Relaxed crystal structures

Ba2BiTaO6 (Fm-3m), relaxed in r2SCAN:
{"group": "Fm-3m", "cell": {"a": 8.605}, "sites": [["Ba", "8c", 0.25, 0.25, 0.25], ["Ta", "4a", 0, 0, 0], ["Bi", "4b", 0.5, 0.5, 0.5], ["O", "24e", 0.2308, 0, 0]]}

BaBiTaO6 (P-6c2), relaxed in r2SCAN:
{"group": "P-6c2", "cell": {"a": 5.507, "c": 11.394}, "sites": [["Ba", "2b", 0, 0, 0.25], ["Ta", "2c", "1/3", "2/3", 0], ["Bi", "2e", "2/3", "1/3", 0], ["O", "12l", 0.3825, -0.0143, 0.1005]]}

BaTaSbO6 (P-6c2), relaxed in r2SCAN:
{"group": "P-6c2", "cell": {"a": 5.359, "c": 11.421}, "sites": [["Ba", "2b", 0, 0, 0.25], ["Ta", "2c", "1/3", "2/3", 0], ["Sb", "2e", "2/3", "1/3", 0], ["O", "12l", 0.3917, 0.0006, 0.0975]]}

BaPaTaO6 (P-6c2), relaxed in r2SCAN:
{"group": "P-6c2", "cell": {"a": 5.665, "c": 11.161}, "sites": [["Ba", "2b", 0, 0, 0.25], ["Ta", "2c", "1/3", "2/3", 0], ["Pa", "2e", "2/3", "1/3", 0], ["O", "12l", 0.3703, -0.0229, 0.0989]]}

BaTaNbO6 (P-6c2), relaxed in r2SCAN:
{"group": "P-6c2", "cell": {"a": 5.347, "c": 11.352}, "sites": [["Ba", "2b", 0, 0, 0.25], ["Ta", "2c", "1/3", "2/3", 0], ["Nb", "2e", "2/3", "1/3", 0], ["O", "12l", 0.3949, -0.0003, 0.0986]]}
